Relaxed structures from a DFT study of anatase TiO2 with 3 Ga for Ti and 1 interstitial Ga in 12 formula units; lowest arrangement found, stress-free

They can include metastable forms, forms that only their symmetry keeps from distorting, and reference structures, such as a clean host or a free molecule. Many lattices were held, and may come from another functional. Learned potentials proposed many of the starting structures, and made any amorphous part.

A crystal, started in the anatase structure (4 Ga, 24 O and 9 Ti atoms), loosely relaxed in PBEsol with the lattice free:
37
Lattice="7.5663 -0.0051 0.0038 1.8902 5.6896 4.8754 1.8978 -5.6909 4.874" pbc="T T T"
O 3.752 -0.149 1.9
O 7.608 -0.07 1.96
Ti 3.678 1.714 2.442
Ga 7.62 1.78 2.415
Ti 7.561 -1.856 2.479
Ga 3.784 -1.902 2.632
O 5.67 1.833 2.802
O 1.91 1.903 2.836
O 1.853 -1.916 2.965
O 5.71 -1.869 2.965
O 3.776 1.773 4.381
O 7.589 1.779 4.43
O 7.557 -1.875 4.514
O 3.792 -1.911 4.57
O 5.662 3.783 4.738
Ti 5.662 -5.625 4.872
Ti 9.438 -1.952 4.886
Ti 5.669 -1.878 4.914
Ti 5.713 1.812 4.881
Ti 9.447 1.893 4.876
Ti 9.452 5.667 4.871
O 9.453 -3.793 5.324
O 9.463 3.78 5.279
O 5.674 -3.796 5.35
O 5.647 -0.022 5.378
O 9.511 -0.016 5.359
O 5.676 2.086 6.747
O 9.448 1.941 6.86
O 5.825 -1.953 6.986
O 9.28 -1.897 6.991
Ti 9.577 0.139 7.278
Ga 5.631 0.222 7.323
Ga 7.544 -1.901 7.703
O 3.785 0.02 7.712
O 7.562 0.042 7.663
O 5.675 0.11 9.295
O 9.461 0.062 9.271

A crystal, started in the anatase structure (4 Ga, 24 O and 9 Ti atoms), loosely relaxed in PBEsol with the lattice free:
37
Lattice="7.6245 -0.0042 0.0064 1.9069 5.732 4.7909 1.9133 -5.7237 4.7781" pbc="T T T"
O 3.863 -0.073 1.961
O 7.602 -0.035 1.953
Ti 3.807 -1.875 2.388
Ti 7.673 -1.912 2.407
Ga 3.845 1.806 2.395
Ti 7.607 1.926 2.399
O 5.741 -1.953 2.82
O 1.912 -1.913 2.773
O 1.858 1.828 2.845
O 5.793 1.835 2.806
O 3.801 -1.874 4.349
O 7.664 -1.889 4.348
Ga 3.841 3.819 4.315
O 3.812 1.89 4.396
O 7.632 1.954 4.441
Ti 5.729 -1.939 4.699
Ga 5.782 -5.591 4.802
Ti 9.441 -5.596 4.794
Ti 1.924 -1.878 4.791
Ga 5.753 1.791 4.763
Ti 9.402 1.805 4.769
O 2.101 3.827 5.103
O 5.541 3.828 5.097
O 9.527 -3.775 5.197
O 9.513 -0.017 5.205
O 5.743 -3.696 5.259
O 5.758 -0.123 5.27
O 5.744 1.96 6.738
O 9.57 -1.883 6.764
O 9.537 1.941 6.751
O 5.722 -1.868 7.177
Ti 9.549 0.027 7.196
Ti 5.771 0.128 7.154
O 3.811 0.116 7.612
O 7.66 0.122 7.606
O 5.717 0.038 9.21
O 9.562 -0.024 9.188

A crystal, started in the anatase structure (Ga4Ti9O24), loosely relaxed in PBEsol with the lattice free:
{"group": "Cm", "cell": {"a": 10.447, "b": 11.39, "c": 7.566, "beta": 111.2}, "sites": [["Ga", "2a", 0.3525, 0, 0.0092], ["Ga", "2a", 0.3746, 0.5, 0.7745], ["Ga", "4b", 0.3332, 0.3172, 0.0051], ["O", "2a", 0.0473, 0.5, 0.6066], ["O", "2a", 0.0522, 0.5, 0.1097], ["O", "2a", 0.0697, 0, 0.8663], ["O", "2a", 0.1268, 0, 0.3983], ["O", "2a", 0.3001, 0.5, 0.5062], ["O", "2a", 0.3004, 0.5, 0.9628], ["O", "2a", 0.3877, 0, 0.7709], ["O", "2a", 0.3884, 0, 0.2837], ["O", "4b", 0.0348, 0.1746, 0.5979], ["O", "4b", 0.0373, 0.1762, 0.1035], ["O", "4b", 0.1319, 0.3348, 0.8995], ["O", "4b", 0.1327, 0.3335, 0.397], ["O", "4b", 0.2769, 0.151, 0.9746], ["O", "4b", 0.2877, 0.1624, 0.4739], ["O", "4b", 0.3702, 0.3286, 0.7669], ["O", "4b", 0.375, 0.3333, 0.2711], ["Ti", "2a", 0.0854, 0.5, 0.3773], ["Ti", "2a", 0.0882, 0.5, 0.8778], ["Ti", "2a", 0.3393, 0, 0.504], ["Ti", "4b", 0.0815, 0.1651, 0.3732], ["Ti", "4b", 0.0855, 0.1737, 0.8784], ["Ti", "4b", 0.3315, 0.3205, 0.485]]}

A crystal, started in the anatase structure (4 Ga, 24 O and 9 Ti atoms), loosely relaxed in PBEsol with the lattice free:
37
Lattice="7.5837 -0.0007 0.0045 1.8981 5.6952 4.8532 1.8992 -5.7038 4.8628" pbc="T T T"
O 7.58 -0.007 2.015
Ti 3.804 -1.952 2.445
Ti 7.579 1.871 2.442
Ga 3.78 1.953 2.409
Ti 7.571 -1.885 2.469
O 3.791 -0.021 2.592
O 1.877 -1.991 2.91
O 5.7 -2.025 2.899
O 1.829 1.987 2.918
O 5.733 2.01 2.939
O 3.782 -1.944 4.525
O 7.587 -1.869 4.469
Ga 3.826 -0.001 4.469
O 7.573 1.874 4.516
O 3.782 1.97 4.486
Ga 5.728 -2.165 4.877
Ti 9.367 -2.039 4.894
Ti 9.4 2.048 4.879
Ti 5.756 2.089 4.873
O 2.078 0.004 5.194
O 5.532 0.075 5.194
O 9.457 -3.852 5.311
O 9.438 3.838 5.304
O 5.708 -3.983 5.397
O 5.713 3.949 5.386
O 5.7 -1.86 6.796
O 9.446 -1.897 6.822
O 5.69 1.91 6.822
O 9.483 1.902 6.822
Ti 5.695 -0.063 7.246
Ti 9.486 0 7.283
O 3.792 0.03 7.644
O 7.591 0.038 7.597
O 5.642 -0.071 9.202
O 9.528 -0.05 9.197
Ga 7.58 0.018 9.542
Ti 3.802 -0.009 9.655

A crystal, started in the anatase structure (4 Ga, 24 O and 9 Ti atoms), loosely relaxed in PBEsol with the lattice free:
37
Lattice="7.5891 0.0022 0.0022 1.9003 5.6835 4.8544 1.897 -5.6894 4.8625" pbc="T T T"
O 7.574 -0.003 2.03
Ti 3.754 -1.948 2.449
Ti 7.606 1.879 2.428
Ga 3.792 1.957 2.436
Ti 7.593 -1.887 2.454
O 3.823 -0.01 2.569
O 1.888 -1.996 2.878
O 5.702 -2.02 2.92
O 1.858 1.966 2.918
O 5.738 2.013 2.938
O 3.811 -1.936 4.513
O 7.577 -1.851 4.457
Ga 3.826 0.01 4.463
O 7.59 1.895 4.516
O 3.809 1.963 4.504
Ti 1.91 -5.638 4.821
Ti 5.799 -2.104 4.867
Ga 9.429 -1.987 4.894
Ti 5.782 2.107 4.859
Ti 9.416 2.054 4.89
O 2.096 0.017 5.192
O 5.549 0.019 5.191
O 9.463 -3.844 5.337
O 9.492 3.842 5.305
O 5.736 -3.909 5.362
O 5.712 3.941 5.379
O 5.707 -1.855 6.809
O 5.72 1.906 6.803
O 9.468 1.899 6.818
O 9.482 -1.872 6.854
Ti 5.707 -0.027 7.269
Ti 9.508 -0.037 7.294
O 7.592 0.039 7.599
O 3.813 0.058 7.665
O 5.672 -0.02 9.218
O 9.531 -0.044 9.212
Ga 7.599 0.025 9.54

A crystal, started in the anatase structure (4 Ga, 24 O and 9 Ti atoms), relaxed in PBEsol with the lattice free:
37
Lattice="7.6299 0.0115 -0.0096 1.9103 5.7434 4.7755 1.893 -5.7249 4.76" pbc="T T T"
O 3.61 -0.007 2.065
O 7.8 0.047 2.066
Ti 3.924 -2.019 2.351
Ga 7.571 -2.028 2.357
Ga 3.844 2.01 2.396
Ti 7.484 2.039 2.416
O 1.904 -1.918 2.73
O 5.724 1.872 2.719
O 5.705 -1.874 2.752
O 1.906 1.94 2.778
Ga 1.886 0.016 2.86
O 3.821 -1.993 4.327
O 7.618 -2.004 4.333
O 7.582 2.005 4.307
O 3.884 2.03 4.368
Ti 5.684 -5.673 4.733
Ti 1.902 -2.022 4.775
Ti 5.74 -1.908 4.752
O 1.913 -0.022 4.791
Ti 5.692 1.936 4.784
Ga 1.944 2.044 4.764
O 5.717 -3.839 5.176
O 9.526 -3.841 5.178
O 5.728 0.001 5.153
O 5.807 3.886 5.199
O 9.485 3.93 5.199
O 5.751 -1.852 6.715
O 9.485 -1.809 6.664
O 9.524 1.826 6.669
O 5.7 1.899 6.733
Ti 5.714 -0.044 7.115
Ti 9.521 0.072 7.201
O 3.816 -0.036 7.556
O 7.605 0.023 7.563
O 5.714 0.017 9.135
O 9.528 0.094 9.078
Ti 3.832 -0.021 9.502

A crystal, started in the anatase structure (4 Ga, 24 O and 9 Ti atoms), relaxed in r2SCAN+rVV10 with the lattice free:
37
Lattice="7.629 0.0091 -0.0093 1.9084 5.7573 4.7262 1.8947 -5.7485 4.7211" pbc="T T T"
O 3.616 -0.005 2.059
O 7.803 0.037 2.064
Ti 3.926 -2.022 2.325
Ga 7.573 -2.019 2.337
Ga 3.84 2.016 2.371
Ti 7.485 2.031 2.403
O 1.904 -1.907 2.701
O 5.709 -1.876 2.716
O 1.908 1.928 2.745
O 5.717 1.866 2.684
Ga 1.893 0.014 2.848
O 3.82 -2.007 4.304
O 7.622 -2.011 4.307
O 3.868 2.03 4.34
O 7.585 1.998 4.288
Ti 5.697 -5.7 4.689
Ti 1.908 -2.057 4.74
Ti 5.746 -1.932 4.714
Ti 5.676 1.926 4.737
Ga 1.936 2.061 4.723
O 9.543 -0.013 4.774
O 5.72 -3.858 5.122
O 9.523 -3.869 5.121
O 5.721 -0.007 5.091
O 5.8 3.89 5.131
O 9.479 3.936 5.132
O 9.489 -1.844 6.622
O 9.527 1.851 6.622
O 5.75 -1.87 6.671
O 5.696 1.902 6.681
Ti 5.715 -0.05 7.044
Ti 9.521 0.077 7.082
O 3.812 -0.038 7.462
O 7.61 0.022 7.468
O 9.526 0.078 8.986
O 5.715 0.003 9.055
Ti 3.821 -0.039 9.404

A crystal, started in the anatase structure (4 Ga, 24 O and 9 Ti atoms), relaxed in LDA with the lattice free:
37
Lattice="7.5607 0.0121 -0.0106 1.8927 5.7115 4.7087 1.8746 -5.6963 4.6976" pbc="T T T"
O 3.577 -0.005 2.039
O 7.733 0.041 2.043
Ti 3.884 -2.003 2.312
Ga 7.502 -2.002 2.325
Ga 3.808 1.999 2.36
Ti 7.42 2.019 2.384
O 1.887 -1.896 2.694
O 5.655 -1.856 2.71
O 5.668 1.849 2.682
O 1.889 1.92 2.738
Ga 1.873 0.016 2.841
O 3.783 -1.981 4.279
O 7.555 -1.99 4.284
O 3.838 2.016 4.317
O 7.519 1.984 4.265
Ti 5.645 -5.647 4.664
Ti 9.444 -2.017 4.709
Ti 5.683 -1.903 4.692
Ti 5.638 1.916 4.721
Ga 1.923 2.048 4.704
O 9.457 -0.008 4.76
O 5.667 -3.819 5.099
O 9.44 -3.83 5.103
O 5.674 -0.002 5.072
O 5.755 3.862 5.113
O 9.393 3.913 5.115
O 5.697 -1.848 6.637
O 9.399 -1.82 6.589
O 9.44 1.839 6.588
O 5.641 1.889 6.651
Ti 5.662 -0.043 7.018
Ti 9.434 0.076 7.051
O 3.775 -0.038 7.43
O 7.541 0.024 7.437
O 9.44 0.093 8.943
O 5.663 0.015 9.007
Ti 3.785 -0.025 9.361
